Relaxed structures: amorphous SiO2/HfO2 with an oxide layer of 50% Eu and 50% Sr

Each slab has the added oxide between SiO2 below and HfO2 above. Learned potentials melted, quenched and relaxed it. DFT then relaxed only its middle, for up to 12 steps.

A slab (Eu4Hf24O106Si24Sr4), relaxed in r2SCAN:
162
Lattice="10.5 0 0 0 10.5 0 0 0 29" pbc="T T F"
O 4.413 2.258 5.135
O 3.94 5.146 5.185
O 2.058 3.404 5.324
O 4.41 7.723 5.439
O 5.436 10.142 5.526
O 2.868 0.084 5.596
O 1.858 6.798 5.594
O 9.622 7.086 5.643
Si 3.628 3.621 5.669
O 0.536 1.276 5.832
O 7.02 7.79 5.801
Si 4.308 0.776 5.884
Si 3.434 6.524 5.921
O 0.703 9.109 6.013
Si 5.616 8.594 6.09
O 10.113 3.799 6.165
Si 0.883 2.815 6.253
O 7.891 5.193 6.274
Si 0.564 7.515 6.271
Si 1.424 10.497 6.332
Si 8.194 6.815 6.395
Si 8.693 3.921 6.938
O 8.135 2.381 6.986
O 3.928 3.719 7.258
O 4.317 1.161 7.475
O 3.536 6.479 7.531
O 5.439 8.671 7.707
O 1.507 2.741 7.769
O 0.491 7.145 7.867
O 1.609 0.13 7.954
O 6.822 0.281 8.004
O 8.406 7.182 7.975
Si 4.563 2.6 8.212
Si 7.302 1.797 8.27
O 6.127 2.892 8.31
O 8.848 4.271 8.499
Si 1.221 1.483 8.756
O 10.112 1.515 8.86
Si 9.74 7.282 8.914
Si 6.03 9.64 8.857
Si 3.834 6.54 9.09
O 5.423 6.336 9.509
O 3.241 7.965 9.517
O 4.607 10.176 9.64
O 7.845 1.711 9.847
O 4.121 2.592 9.752
O 10.056 8.641 9.781
O 3.054 5.387 9.912
O 6.796 8.899 10.034
Si 8.909 4.635 10.053
O 9.735 6.058 10.065
O 1.819 1.661 10.217
Si 9.441 1.744 10.3
Si 3.473 9.23 10.477
O 7.427 4.88 10.657
O 9.574 3.318 10.809
Si 6.113 5.81 10.899
O 1.902 9.594 10.904
Si 3.13 2.218 11.014
Si 0.221 9.456 11.092
O 9.956 0.481 11.174
Si 3.354 5.057 11.495
Si 6.124 8.658 11.54
O 2.728 3.596 11.745
O 5.011 4.889 11.655
O 4.483 8.744 11.679
O 6.513 7.092 11.823
Sr 6.252 1.695 12.017
O 3.876 1.281 12.055
O 10.291 8.725 12.447
O 6.824 9.756 12.441
O 2.79 6.154 12.466
Eu 0.511 6.353 13.006
O 0.678 4.332 13.723
O 8.907 6.553 13.858
Eu 8.395 9.063 13.956
O 6.136 2.355 14.254
O 8.874 0.715 14.64
Sr 3.822 1.478 14.638
O 1.421 1.939 14.7
O 1.489 6.927 14.781
Si 1.381 3.572 14.937
Sr 3.852 6.448 15.015
O 6.235 10.35 15.194
O 2.984 3.936 15.304
Hf 7.25 1.443 15.542
O 6.846 7.782 15.469
Hf 8.224 6.387 15.656
O 9.477 8.46 15.806
Eu 0.26 0.572 15.968
O 1.719 9.331 16.058
O 7.299 4.769 16.28
O 0.616 3.901 16.353
Hf 0.66 7.603 16.396
O 4.228 8.387 16.546
Hf 6.085 9.136 16.823
O 9.597 6.181 17.111
O 2.052 0.951 17.448
O 6.822 2.175 17.401
O 1.804 6.156 17.441
O 4.875 5.545 17.48
O 7.903 10.338 17.46
O 4.725 0.108 17.575
Eu 2.928 4.222 17.631
O 10.011 1.85 17.701
Hf 2.947 9.524 17.673
Hf 6.468 4.174 17.983
Hf 10.102 4.34 18.071
O 0.839 8.495 18.348
O 4.705 3.096 18.52
O 6.391 8.027 18.495
Hf 8.326 1.35 18.76
O 8.376 3.57 18.752
O 1.238 3.399 18.947
Hf 1.134 1.455 19.139
Hf 4.952 6.755 19.112
O 3.354 8.132 19.128
Hf 4.883 1.278 19.182
Sr 8.759 8.209 19.16
Hf 1.65 6.91 19.292
O 6.443 5.418 19.614
O 10.396 5.722 19.585
O 10.004 0.329 19.691
O 3.057 0.469 19.659
O 6.642 0.541 19.716
O 3.191 5.577 19.676
O 1.386 1.598 21.311
O 4.887 1.595 21.308
O 8.388 1.595 21.308
O 1.386 6.848 21.318
O 4.886 6.846 21.313
O 8.391 6.845 21.316
O 1.389 4.322 21.511
O 4.887 4.322 21.509
O 8.39 4.32 21.508
O 1.389 9.57 21.508
O 4.889 9.57 21.505
O 8.393 9.569 21.508
Hf 3.139 0.185 21.793
Hf 6.641 0.183 21.793
Hf 10.14 0.185 21.795
Hf 3.138 5.436 21.801
Hf 6.64 5.434 21.799
Hf 10.139 5.436 21.802
Hf 1.388 2.848 22.896
Hf 4.888 2.846 22.894
Hf 8.389 2.846 22.895
Hf 1.389 8.101 22.901
Hf 4.889 8.099 22.897
Hf 8.391 8.098 22.899
O 3.141 1.554 23.264
O 6.639 1.554 23.262
O 10.136 1.553 23.267
O 3.137 3.994 23.324
O 6.639 3.994 23.322
O 10.139 3.993 23.324
O 3.144 6.805 23.273
O 6.636 6.806 23.268
O 10.137 6.803 23.276
O 3.138 9.247 23.321
O 6.641 9.247 23.32
O 10.141 9.245 23.324

A slab (Eu4Hf24O106Si24Sr4), relaxed in r2SCAN:
162
Lattice="10.5 0 0 0 10.5 0 0 0 29" pbc="T T F"
O 0.461 9.756 5.055
O 0.655 1.933 5.16
O 9.621 7.134 5.25
O 3.019 0.403 5.487
O 9.746 4.379 5.554
Si 1.363 0.512 5.664
Si 9.87 8.713 5.748
O 8.379 9.39 5.738
Si 10.28 2.947 6.145
Si 9.252 5.818 6.198
O 5.738 10.232 6.167
Si 4.124 10.233 6.545
O 7.651 5.815 6.603
O 3.642 8.702 6.606
O 8.962 2.128 6.683
O 4.944 6.432 6.681
Si 7.14 9.61 6.795
O 2.16 6.698 7.144
O 0.056 8.493 7.201
O 1.25 0.537 7.28
Si 3.674 7.267 7.316
Si 6.43 6.566 7.396
O 0.745 3.134 7.46
O 6.796 8.162 7.459
O 10.139 5.967 7.554
Si 0.728 7.141 7.796
O 7.773 0.113 7.909
O 4.055 0.388 8.038
Si 8.644 1.46 8.135
Si 0.999 1.764 8.317
O 10.078 1.283 8.945
O 6.143 5.999 8.917
O 3.961 7.389 8.911
O 7.892 2.409 9.239
O 2.277 1.982 9.251
O 0.78 7.501 9.353
Si 3.319 0.751 9.454
Si 5.072 6.677 9.918
O 8.618 8.161 9.952
O 6.434 9.995 10.161
O 2.449 10.1 10.195
O 4.468 1.212 10.498
Si 10.169 7.918 10.458
Si 7.276 8.689 10.72
Si 8.327 2.748 10.786
O 6.072 7.599 10.815
O 9.493 3.913 10.866
O 4.307 5.664 10.927
O 0.183 9.257 11.207
Si 5.446 0.196 11.257
O 10.251 6.615 11.415
O 8.722 1.359 11.608
O 7.055 3.372 11.569
Si 1.671 9.786 11.62
Si 9.576 5.207 11.903
O 7.806 9.281 12.139
O 4.654 9.556 12.089
O 8.03 5.669 12.19
O 2.404 8.402 12.191
O 6.283 0.931 12.426
Si 7.833 0.372 12.59
Si 4.285 5.481 12.556
O 1.771 0.372 12.787
Si 7.149 4.441 12.812
Si 3.826 8.522 12.992
O 2.975 4.705 13.124
O 5.624 4.834 13.12
O 10.424 4.858 13.197
O 4.271 6.994 13.154
Sr 1.233 6.816 13.684
O 8.195 0.402 14.121
O 7.889 3.928 14.125
O 0.081 8.904 14.4
O 1.511 2.607 14.51
O 3.728 9.095 14.484
Eu 3.3 0.916 14.64
Si 2.67 3.815 14.554
Eu 10.409 0.591 14.711
O 4.037 3.027 14.864
Eu 10.07 3.949 15.262
Sr 6.763 2.317 15.43
O 1.943 4.926 15.503
O 9.239 2.103 15.845
O 8.767 7.197 15.852
Sr 6.816 8.694 15.992
O 5.089 0.496 16.141
O 1.702 7.439 16.059
O 1.983 10.428 16.128
Hf 10.258 8.316 16.235
O 4.826 7.377 16.45
Hf 3.297 8.571 16.535
O 9.495 10.042 16.894
O 10.497 4.597 17.357
Hf 1.69 5.685 17.515
O 6.864 2.07 17.937
O 6.445 4.706 17.934
O 3.496 4.833 17.879
Sr 8.538 5.889 17.935
Hf 5.084 0.923 18.118
O 3.438 2.147 18.08
O 0.118 7.297 18.061
O 6.752 7.423 18.142
Eu 1.633 0.856 18.214
O 3.014 7.296 18.2
Hf 5.075 6.1 18.299
O 3.747 9.809 18.305
Hf 8.508 0.836 18.404
O 10.213 1.924 18.36
O 6.605 10.105 18.515
O 1.522 4.601 19.426
O 1.377 9.642 19.516
O 8.849 9.672 19.517
Hf 3.323 3.527 19.602
Hf 6.747 3.455 19.603
Hf 10.379 3.408 19.68
O 8.597 4.312 19.706
Hf 7.03 8.53 19.702
Hf 10.354 8.32 19.758
Hf 3.073 8.483 19.771
O 5.121 1.993 20.042
O 5.012 4.665 19.96
O 5.028 7.552 20.047
O 8.365 1.845 20.152
O 1.641 2.152 20.18
O 8.581 7.25 20.18
O 1.557 7.25 20.291
O 3.302 3.209 21.804
O 6.804 3.21 21.804
O 10.305 3.208 21.807
O 3.305 8.459 21.802
O 6.807 8.461 21.801
O 10.307 8.46 21.8
O 3.304 0.682 21.997
O 6.806 0.684 21.998
O 10.304 0.681 22
O 3.305 5.933 22
O 6.802 5.932 21.999
O 10.302 5.932 22.001
Hf 1.554 1.796 22.288
Hf 5.055 1.797 22.286
Hf 8.556 1.797 22.29
Hf 1.553 7.046 22.284
Hf 5.054 7.048 22.285
Hf 8.552 7.046 22.287
Hf 3.304 4.46 23.389
Hf 6.801 4.46 23.389
Hf 10.303 4.46 23.39
Hf 3.304 9.71 23.386
Hf 6.805 9.711 23.386
Hf 10.304 9.708 23.388
O 1.555 0.355 23.814
O 5.053 0.356 23.811
O 8.553 0.357 23.816
O 1.554 3.164 23.761
O 5.053 3.164 23.759
O 8.555 3.165 23.761
O 1.553 5.606 23.812
O 5.053 5.606 23.813
O 8.55 5.606 23.815
O 1.553 8.414 23.756
O 5.056 8.416 23.757
O 8.554 8.415 23.758

A slab (Eu4Hf24O106Si24Sr4), relaxed in r2SCAN:
162
Lattice="10.5 0 0 0 10.5 0 0 0 29" pbc="T T F"
O 3.448 8.718 5.119
O 6.03 9.548 5.248
O 0.634 7.739 5.273
O 8.596 8.468 5.607
O 4.009 0.845 5.715
Si 2.166 7.961 5.845
Si 4.506 9.771 5.83
O 7.993 0.663 5.88
O 9.42 3.087 5.998
Si 7.485 9.611 6.021
O 9.349 5.873 6.09
O 2.666 6.396 6.071
O 3.148 3.468 6.182
Si 9.773 7.464 6.163
O 10.472 0.589 6.264
Si 9.185 1.55 6.558
Si 3.411 1.947 6.777
Si 9.834 4.478 6.804
Si 2.521 4.906 6.779
O 0.948 4.583 6.953
O 1.863 9.152 6.959
Si 1.078 0.036 7.32
O 2.069 1.305 7.436
O 4.611 9.432 7.428
O 7.209 9.273 7.584
O 10.144 7.732 7.74
O 4.399 2.02 8.075
O 3.348 5.159 8.136
O 8.902 1.745 8.158
O 9.188 4.302 8.292
Si 5.838 8.989 8.382
O 0.243 10.16 8.66
O 5.655 7.423 8.771
O 6.723 3.119 8.961
Si 8.383 3.053 8.981
Si 10.319 8.609 9.12
Si 5.202 2.595 9.381
O 5.752 9.987 9.646
Si 3.407 4.964 9.717
O 4.088 3.556 10.028
O 8.97 8.267 9.992
O 1.861 5.069 10.143
O 1.061 8.156 10.135
Si 5.638 6.998 10.353
O 8.941 2.945 10.504
O 4.441 5.94 10.464
O 7.168 6.696 10.745
O 5.464 1.749 10.77
O 9.857 5.857 10.875
Si 4.899 9.823 10.999
O 3.387 10.378 11.081
Si 0.821 5.305 11.341
Si 8.796 7.108 11.276
O 4.978 8.213 11.265
Si 0.99 7.986 11.764
Si 8.386 3.004 12.01
O 0.892 0.588 12.137
O 7.324 4.202 12.119
O 0.901 3.982 12.232
O 9.94 8.219 12.204
Si 5.954 1.469 12.292
O 7.59 1.585 12.253
O 1.45 6.5 12.264
O 5.729 10.339 12.333
Si 2.314 10.464 12.375
O 2.054 8.821 12.649
O 8.294 6.604 12.818
Si 7.101 5.534 13.061
Sr 9.33 10.487 13.09
O 9.435 2.842 13.252
O 5.62 6.085 13.288
O 5.442 2.214 13.604
O 3.198 0.285 13.682
Si 0.398 3.521 13.706
Sr 4.514 8.503 13.778
O 1.415 2.574 14.468
O 0.1 4.844 14.611
O 7.478 4.891 14.572
Eu 3.481 2.028 15.011
O 6.579 8.139 15.013
O 8.075 0.433 15.346
Sr 1.601 6.644 15.499
Eu 6.799 2.435 15.613
Eu 5.725 5.981 15.641
Hf 9.028 5.381 15.817
O 3.941 7.333 15.849
O 4.782 3.831 15.855
O 5.315 0.399 16.036
O 9.753 7.227 15.957
Hf 6.857 9.573 16.181
O 8.686 3.433 16.404
Sr 9.93 0.306 17.086
O 3.307 1.912 17.336
O 7.685 6.075 17.256
O 2.88 5.551 17.464
O 0.621 2.23 17.723
O 5.836 2.371 17.737
O 10.204 5.366 17.719
O 0.492 8.763 17.686
O 3.087 9.249 17.688
O 5.595 8.918 17.774
O 8.159 9.145 17.788
Hf 4.237 3.838 17.929
O 5.302 5.657 17.902
Hf 4.013 7.372 17.946
Hf 4.338 0.285 17.999
Hf 9.484 7.441 18.026
Hf 9.568 3.371 18.233
O 8.479 1.627 18.527
Eu 1.512 5.498 19.234
O 2.866 3.608 19.349
Hf 6.814 5.641 19.263
Hf 1.633 9.123 19.313
Hf 1.713 1.97 19.375
Hf 6.867 2.265 19.411
O 7.989 4.025 19.366
Hf 6.825 8.865 19.397
O 2.993 0.386 19.545
O 2.772 7.417 19.458
O 5.838 0.317 19.614
O 8.038 7.258 19.552
O 0.399 0.278 19.783
O 5.492 3.888 19.776
O 0.171 7.416 19.771
O 5.493 7.369 19.779
O 0.249 3.624 19.878
O 1.447 2.073 21.465
O 6.697 2.063 21.466
O 1.449 5.562 21.46
O 6.698 5.565 21.463
O 1.449 9.065 21.464
O 6.699 9.059 21.465
O 4.171 2.063 21.659
O 9.419 2.068 21.656
O 4.173 5.563 21.656
O 9.422 5.565 21.653
O 4.173 9.062 21.656
O 9.425 9.068 21.659
Hf 0.037 0.318 21.949
Hf 5.288 0.312 21.95
Hf 0.04 3.817 21.946
Hf 5.288 3.814 21.948
Hf 0.04 7.314 21.944
Hf 5.291 7.312 21.949
Hf 2.703 2.064 23.047
Hf 7.953 2.065 23.049
Hf 2.704 5.562 23.044
Hf 7.956 5.563 23.046
Hf 2.704 9.061 23.047
Hf 7.954 9.063 23.048
O 1.411 0.32 23.418
O 6.66 0.314 23.419
O 1.412 3.82 23.422
O 6.663 3.817 23.419
O 1.412 7.314 23.416
O 6.663 7.314 23.422
O 3.85 0.311 23.472
O 9.101 0.316 23.474
O 3.853 3.813 23.473
O 9.104 3.815 23.472
O 3.853 7.312 23.473
O 9.104 7.313 23.469

A slab (Eu4Hf24O106Si24Sr4), relaxed in r2SCAN:
162
Lattice="10.5 0 0 0 10.5 0 0 0 29" pbc="T T F"
O 6.463 9.793 5.116
O 0.962 0.732 5.17
O 8.982 10.395 5.177
O 3.79 0.089 5.398
O 9.45 2.54 5.418
O 8.366 7.775 5.354
O 7.145 3.904 5.497
O 9.337 5.275 5.727
Si 7.912 9.303 5.695
Si 9.97 1.032 5.777
O 4.889 5.607 5.8
O 4.597 8.189 5.844
Si 2.286 0.317 6.034
O 4.737 3.018 6.04
Si 5.062 9.721 5.954
Si 8.681 3.822 6.065
Si 5.747 4.28 6.232
Si 9.066 6.73 6.409
Si 4.341 6.861 6.705
O 0.046 7.358 6.739
O 1.889 9.407 6.745
O 2.49 1.681 6.907
O 2.732 6.909 7.05
Si 3.699 2.698 7.23
Si 1.471 7.931 7.303
O 7.829 9.237 7.329
O 9.979 0.842 7.393
O 5.452 10.163 7.493
O 8.748 3.639 7.685
O 8.011 6.479 7.668
O 3.157 4.156 7.77
O 6.177 4.528 7.782
O 5.326 6.929 8.015
O 4.516 2.015 8.449
O 0.675 4.201 8.409
Si 6.609 5.971 8.389
Si 6.807 9.943 8.383
O 1.208 8.151 8.835
Si 9.442 0.728 8.93
Si 9.756 3.659 8.943
O 7.807 0.609 8.963
Si 2.183 4.289 9.08
O 9.799 2.168 9.614
O 6.082 9.281 9.688
O 10.108 9.987 9.8
O 2.531 2.897 9.937
O 2.326 5.716 9.863
O 9.322 7.481 9.93
Si 3.887 1.848 9.963
O 7.044 6.034 9.954
Si 0.144 8.432 9.99
O 3.697 0.21 10.09
O 9.278 4.71 10.077
O 3.692 8.062 10.388
Si 8.599 6.122 10.475
Si 4.643 9.421 10.618
Si 2.531 7.029 10.899
O 4.698 2.358 11.231
O 1.11 7.912 11.198
O 8.66 6.237 12.084
O 5.16 9.63 12.094
O 2.865 6.343 12.307
Eu 6.317 2.464 12.762
Sr 7.295 8.976 12.958
Sr 2.739 2.119 13.322
O 0.525 5.847 13.545
Si 9.516 6.48 13.459
O 7.396 0.774 13.603
Si 2.241 5.833 13.737
O 6.551 4.369 13.838
O 9.586 8.028 13.857
O 2.733 4.359 14.059
O 6.149 7.077 14.084
O 4.847 2.002 14.23
Si 6.856 5.737 14.624
O 8.564 5.75 14.607
O 2.623 6.965 14.835
Eu 6.168 0.61 15.495
O 4.035 9.968 15.537
Eu 0.508 7.583 15.715
O 2.198 1.605 15.777
Eu 4.758 7.817 15.811
Sr 4.594 3.77 15.868
Sr 9.255 3.81 16.045
Si 2.727 0.133 16.221
O 6.361 5.651 16.187
O 6.608 9.034 16.205
O 7.001 2.441 16.348
O 1.597 9.446 16.303
O 0.702 5.58 16.415
O 2.922 0.35 17.881
O 2.791 3.896 17.913
O 8.062 0.401 18.021
O 5.57 0.535 17.978
O 0.188 3.583 17.978
O 2.693 7.344 17.965
O 5.384 7.415 18.016
O 0.159 7.71 17.97
O 8.074 4.069 18.069
O 7.966 7.378 18.056
O 0.411 0.441 18.195
O 5.52 3.897 18.164
Hf 1.574 5.557 18.195
Hf 6.913 2.202 18.342
Hf 6.911 9.162 18.253
Hf 1.593 2.139 18.353
Hf 6.826 5.696 18.374
Hf 1.561 9.146 18.461
Hf 4.328 0.399 19.561
Hf 9.446 0.417 19.575
Hf 4.159 3.889 19.607
Hf 9.471 3.934 19.595
Hf 4.133 7.364 19.585
Hf 9.396 7.424 19.56
O 3.099 2.095 19.702
O 8.393 2.193 19.767
O 0.358 5.641 19.841
O 3.096 5.617 19.775
O 3.108 9.177 19.772
O 8.363 9.165 19.774
O 8.326 5.686 19.863
O 5.639 9.2 19.947
O 5.613 2.121 20.04
O 5.604 5.717 20.022
O 0.437 2.214 20.052
O 0.362 9.157 20.073
O 4.483 0.419 21.68
O 9.736 0.425 21.666
O 4.484 3.908 21.687
O 9.737 3.92 21.666
O 4.486 7.407 21.68
O 9.739 7.418 21.664
O 1.761 0.421 21.876
O 7.007 0.421 21.864
O 1.762 3.919 21.879
O 7.009 3.919 21.87
O 1.765 7.421 21.871
O 7.01 7.417 21.86
Hf 0.646 2.171 22.158
Hf 5.889 2.169 22.166
Hf 0.647 5.671 22.154
Hf 5.892 5.667 22.165
Hf 0.648 9.171 22.155
Hf 5.893 9.167 22.157
Hf 8.477 0.421 23.249
Hf 8.48 7.42 23.246
Hf 3.229 0.417 23.267
Hf 3.227 3.916 23.271
Hf 8.481 3.921 23.251
Hf 3.229 7.416 23.265
O 4.52 2.161 23.644
O 9.768 2.174 23.623
O 4.519 5.665 23.639
O 9.769 5.674 23.618
O 4.521 9.162 23.628
O 9.768 9.171 23.616
O 2.077 2.168 23.695
O 7.329 2.17 23.685
O 2.076 5.671 23.691
O 7.329 5.674 23.685
O 2.078 9.168 23.692
O 7.329 9.171 23.679

A slab (Eu4Hf24O106Si24Sr4), relaxed in r2SCAN:
162
Lattice="10.5 0 0 0 10.5 0 0 0 29" pbc="T T F"
O 3.967 4.629 5.017
O 3.258 1.998 5.252
O 1.226 3.705 5.308
O 4.621 7.228 5.35
Si 2.859 3.557 5.612
O 6.643 5.344 5.68
Si 5.016 5.669 5.764
O 6.356 9.007 6.014
O 9.648 1.973 6.081
O 9.304 4.615 6.06
O 8.404 7.239 6.118
O 3.869 9.921 6.069
O 8.76 9.915 6.242
Si 10.417 3.417 6.291
Si 4.815 8.59 6.284
Si 8.084 5.656 6.445
Si 3.644 0.997 6.499
Si 7.81 8.662 6.646
Si 8.967 0.831 7.029
O 5.014 1.647 7.088
O 2.965 3.715 7.223
O 4.716 5.544 7.342
O 2.458 1.23 7.641
O 7.546 1.38 7.587
O 0.539 3.223 7.81
O 4.599 8.04 7.813
O 2.336 6.853 7.997
O 8.011 5.58 8.073
Si 6.07 1.26 8.235
Si 2.073 2.758 8.176
Si 3.93 6.607 8.24
O 9.85 0.458 8.324
O 7.625 8.585 8.28
O 5.637 10.237 8.603
O 10.43 6.488 8.797
O 0.984 8.976 8.889
Si 1.226 7.386 9.016
Si 9.119 5.551 9.303
O 5.999 2.375 9.431
Si 6.546 9.075 9.387
Si 0.087 10.153 9.524
O 9.439 4.035 9.636
O 2.44 3.233 9.651
O 4.137 6.128 9.755
O 5.951 7.798 10.198
O 0.778 0.91 10.337
O 6.374 5.025 10.273
O 1.972 7.173 10.435
O 9.639 9.406 10.604
O 7.172 9.947 10.594
Si 6.11 3.458 10.666
Si 5.45 6.305 10.72
O 8.666 6.155 10.813
Si 3.071 3.332 11.115
Eu 9.363 2.497 11.156
O 4.62 3.612 11.336
Si 8.427 9.79 11.633
O 2.926 1.842 11.706
Si 1.88 6.301 11.745
Si 1.58 0.902 11.85
O 7.161 2.943 11.751
O 2.267 4.663 11.816
O 0.305 6.473 12.107
Si 9.323 5.732 12.244
O 1.902 9.918 12.194
O 8.622 0.706 12.32
O 5.021 6.399 12.259
Sr 4.075 8.989 12.547
O 0.641 1.989 12.636
O 9.753 4.186 12.551
O 8.269 8.634 12.772
O 2.482 7.096 13.001
O 6.073 9.786 13.54
O 8.992 6.339 13.688
Hf 0.942 3.631 13.892
Sr 6.952 1.527 13.952
Hf 0.391 7.214 14.146
Si 7.331 8.969 14.112
Eu 3.777 5.545 14.152
O 2.843 3.464 14.459
O 1.21 5.538 14.624
O 3.035 0.487 14.683
O 1.142 8.979 14.96
O 8.159 10.029 15.032
O 6.97 7.737 15.139
O 3.73 8.422 15.143
Si 2.628 9.6 15.347
O 0.25 2.796 15.416
O 4.998 5.979 15.795
O 9.877 7.522 15.794
Eu 2.492 1.995 16.292
Hf 5.175 7.811 16.504
O 7.44 1.843 16.629
Hf 8.23 6.762 16.58
O 5.729 9.871 16.904
O 2.269 9.992 16.913
Hf 0.153 9.114 16.969
Hf 7.783 10.446 16.973
O 9.723 0.443 17.174
Eu 9.447 2.797 17.23
O 8.842 5.088 17.451
O 8.721 8.519 17.642
O 4.15 2.146 17.84
O 6.717 7.163 17.836
O 1.146 7.683 17.808
O 1.037 2.346 17.941
O 3.95 7.568 18.044
Hf 5.341 0.627 18.664
Hf 2.479 8.868 18.853
O 7.187 10.222 19.01
O 0.799 9.966 19.055
O 2.817 4.851 19.195
Sr 0.586 5.891 19.334
O 3.954 10.077 19.337
O 5.333 4.707 19.533
Hf 7.503 8.262 19.486
Hf 0.606 1.369 19.621
Hf 3.942 3.222 19.557
Hf 4.165 6.299 19.663
O 9.433 2.453 19.771
Sr 7.62 4.522 19.822
O 5.615 2.074 20.06
O 9.06 7.283 20.116
O 2.315 2.178 20.23
O 2.43 7.413 20.195
O 5.82 7.466 20.21
O 0.526 0.77 21.805
O 4.031 0.77 21.81
O 7.528 0.772 21.808
O 0.529 6.019 21.806
O 4.03 6.02 21.808
O 7.524 6.021 21.81
O 0.53 3.295 22.001
O 4.032 3.297 22.001
O 7.525 3.298 22.002
O 0.529 8.547 22
O 4.031 8.547 22.002
O 7.527 8.549 22
Hf 2.281 2.181 22.288
Hf 5.778 2.18 22.293
Hf 9.277 2.181 22.29
Hf 2.279 7.432 22.287
Hf 5.779 7.43 22.291
Hf 9.278 7.432 22.29
Hf 0.53 4.767 23.389
Hf 4.031 4.767 23.392
Hf 7.528 4.766 23.394
Hf 0.53 10.019 23.39
Hf 4.031 10.016 23.392
Hf 7.529 10.017 23.392
O 2.275 0.812 23.762
O 5.783 0.811 23.768
O 9.281 0.811 23.765
O 2.282 3.619 23.816
O 5.777 3.616 23.823
O 9.278 3.617 23.816
O 2.276 6.061 23.759
O 5.779 6.06 23.766
O 9.28 6.058 23.76
O 2.281 8.871 23.814
O 5.78 8.868 23.819
O 9.278 8.869 23.816

A slab (Eu4Hf24O106Si24Sr4), relaxed in r2SCAN:
162
Lattice="10.5 0 0 0 10.5 0 0 0 30" pbc="T T F"
O 2.502 4.258 5.445
O 5.231 5.897 5.667
O 10.445 3.09 5.863
Si 3.899 4.96 6.094
O 7.493 2.953 6.289
O 7.966 6.501 6.323
O 4.702 3.563 6.422
Si 1.437 3.488 6.458
Si 9.06 3.06 6.804
Si 6.396 6.218 6.811
O 0.376 6.528 6.836
O 2.119 2.193 7.122
O 3.147 6.063 7.067
Si 6.14 3.351 7.171
Si 9.309 6.097 7.206
O 9.16 4.525 7.448
O 6.425 4.864 7.748
O 5.918 7.503 7.667
O 9.197 1.808 7.837
O 1.319 4.409 7.818
Si 1.668 5.991 7.757
O 5.834 2.175 8.241
O 5.696 10.062 8.405
O 3.481 0.656 8.487
Si 2.323 1.757 8.674
O 9.209 6.753 8.655
Si 6.169 8.598 8.826
Si 5.029 0.92 8.905
O 7.749 8.847 9.017
O 0.892 1.212 9.196
O 1.892 6.64 9.237
Si 9.854 1.72 9.319
O 2.904 2.833 9.714
Si 8.895 7.931 9.656
O 9.502 3.092 10.181
O 5.443 8.074 10.156
O 10.162 8.788 10.159
O 9.207 0.618 10.353
O 5.112 0.998 10.497
Si 2.113 6.417 10.864
O 8.145 7.276 10.891
O 7.08 2.59 11.19
Si 2.956 3.345 11.249
O 2.535 4.875 11.184
Si 9.984 9.993 11.24
Si 8.547 3.254 11.535
Si 5.639 2.044 11.596
O 3.445 7.204 11.564
Si 4.99 7.701 11.647
O 4.501 3.192 11.775
O 8.098 4.815 11.803
O 0.931 6.856 11.802
O 0.87 0.034 11.872
Si 7.677 6.329 12.034
O 1.945 2.494 12.206
O 6.04 6.543 12.236
O 9.036 9.483 12.48
O 5.08 9.006 12.596
O 3.211 0.314 12.909
Si 1.731 1.002 12.877
O 5.763 1.128 12.948
O 9.155 2.683 12.888
O 8.381 6.874 13.395
Si 4.704 10.389 13.379
Eu 1.922 7.303 13.838
Si 8.991 8.391 13.757
O 1.048 1.171 14.325
Sr 8.045 0.925 14.354
O 10.421 8.288 14.439
Sr 0.168 3.611 14.731
O 7.871 9.01 14.719
Sr 6.221 5.644 14.845
O 4.088 6.685 14.771
O 1.878 5.334 14.909
O 4.963 10.335 14.933
O 2.49 8.733 15.326
O 4.284 4.122 15.427
Si 3.362 5.438 15.608
O 8.676 2.615 15.921
Eu 1.121 10.156 16.134
Sr 4.754 1.934 16.444
Eu 4.385 8.742 16.468
O 6.901 4.333 16.838
O 9.595 4.944 16.785
Eu 7.972 8.551 16.936
O 3.048 0.287 17.037
Si 8.453 3.799 16.979
O 6.055 7.004 16.96
O 9.619 10.079 17.094
O 3.277 5.972 17.154
O 6.391 10.054 17.172
Hf 6.223 5.595 18.362
O 8.566 3.63 18.612
O 1.031 1.271 18.721
O 1.141 4.007 18.741
O 8.118 6.348 18.701
O 1.249 9.282 18.696
O 4.761 1.412 18.779
O 4.608 4.334 18.788
O 1.001 6.534 18.759
O 4.455 9.233 18.77
O 8.055 1.132 18.909
Hf 2.831 0.208 19.048
Hf 2.671 5.303 18.975
Hf 9.922 5.325 19.024
Hf 9.851 0.109 19.102
O 8.111 9.103 19.085
Hf 6.357 0.099 19.158
O 6.022 6.848 19.988
O 2.98 6.878 20.201
Hf 1.073 8.009 20.24
Hf 1.092 2.695 20.297
Hf 4.712 2.87 20.298
O 2.899 1.702 20.43
Hf 8.077 2.644 20.356
Hf 7.958 7.682 20.387
Hf 4.508 8.13 20.414
O 9.794 6.864 20.497
O 9.869 1.621 20.583
O 6.338 1.586 20.667
O 6.487 4.114 20.652
O 9.893 4.181 20.743
O 2.868 4.18 20.752
O 6.287 9.306 20.8
O 2.837 9.418 20.791
O 10.055 9.411 20.754
O 1.13 2.997 22.411
O 4.627 2.997 22.411
O 8.129 2.999 22.41
O 1.131 8.247 22.413
O 4.628 8.247 22.414
O 8.132 8.248 22.413
O 1.133 0.273 22.607
O 4.633 0.273 22.607
O 8.134 0.274 22.604
O 1.135 5.524 22.608
O 4.634 5.524 22.607
O 8.135 5.526 22.605
Hf 2.883 4.409 22.897
Hf 6.384 4.41 22.895
Hf 9.884 4.411 22.895
Hf 2.883 9.659 22.899
Hf 6.383 9.661 22.896
Hf 9.883 9.66 22.897
Hf 1.134 1.746 23.995
Hf 4.634 1.746 23.995
Hf 8.134 1.747 23.994
Hf 1.136 6.995 23.997
Hf 4.636 6.994 23.997
Hf 8.135 6.995 23.997
O 2.884 0.598 24.421
O 6.385 0.599 24.42
O 9.883 0.598 24.421
O 2.88 3.039 24.37
O 6.381 3.04 24.366
O 9.881 3.04 24.366
O 2.886 5.847 24.422
O 6.386 5.848 24.421
O 9.885 5.849 24.421
O 2.881 8.289 24.372
O 6.381 8.29 24.369
O 9.883 8.29 24.37
